Relaxed point defects in Ca2Ir2Al (Immm)

Each is one defect in a periodic cell, named by the atoms that it adds and removes. Nearby atoms may have rearranged, and its site needn't be the most stable one. Unless it was free, the lattice is the bulk crystal's, which may come from another functional.

One Ca vacancy (Al12Ca23Ir24), relaxed in r2SCAN:
59
Lattice="0 -5.6942 -9.0418 0 0 18.0837 -11.8978 0 0" pbc="T T T"
Ir -11.896 -4.397 -4.49
Ir -7.934 -4.397 -4.49
Ir -3.966 -4.388 -4.528
Al -9.915 -2.862 -4.512
Al -5.962 -2.864 -4.519
Al -1.97 -2.864 -4.519
Ca -7.924 -2.855 -1.867
Ca -0.008 -2.855 -1.867
Ca -3.966 -2.853 -1.829
Ir -9.915 -1.538 -0.139
Ir -9.915 -4.148 -0.016
Ir -5.959 -4.143 0.016
Ir -1.972 -4.143 0.016
Ir -5.962 -1.542 0.017
Ir -1.97 -1.542 0.017
Al -3.966 0 0.014
Ca -3.966 -2.85 1.854
Ca -11.808 -2.718 1.851
Ca -8.022 -2.718 1.851
Ca -5.961 0 2.693
Ca -1.971 0 2.693
Ir -11.888 -4.39 4.489
Ir -7.941 -4.39 4.489
Ir -3.966 -4.389 4.53
Al -9.915 -2.832 4.53
Al -5.962 -2.83 4.523
Al -1.97 -2.83 4.523
Ir -3.966 -1.306 4.514
Ir -11.896 -1.297 4.552
Ir -7.934 -1.297 4.552
Ca -9.915 0 6.352
Ca -5.961 0 6.364
Ca -1.971 0 6.364
Ca -7.924 -2.839 7.175
Ca -3.966 -2.841 7.213
Ca -0.008 -2.839 7.175
Ir -9.915 -4.156 8.903
Ir -9.915 -1.546 9.026
Al -3.966 0 9.045
Ir -5.962 -4.152 9.059
Ir -1.97 -4.152 9.059
Ir -5.959 -1.551 9.058
Ir -1.972 -1.551 9.058
Al -11.894 0 9.055
Al -7.936 0 9.055
Ca -11.808 -2.976 10.893
Ca -8.022 -2.976 10.893
Ca -3.966 -2.844 10.896
Ca -9.915 0 11.691
Ca -5.969 0 11.713
Ca -1.963 0 11.713
Ir -11.888 -1.305 13.531
Ir -7.941 -1.305 13.531
Ir -3.966 -1.306 13.571
Ca -9.915 0 15.363
Ca -5.956 0 15.393
Ca -1.976 0 15.393
Al -11.879 0 18.065
Al -7.951 0 18.065
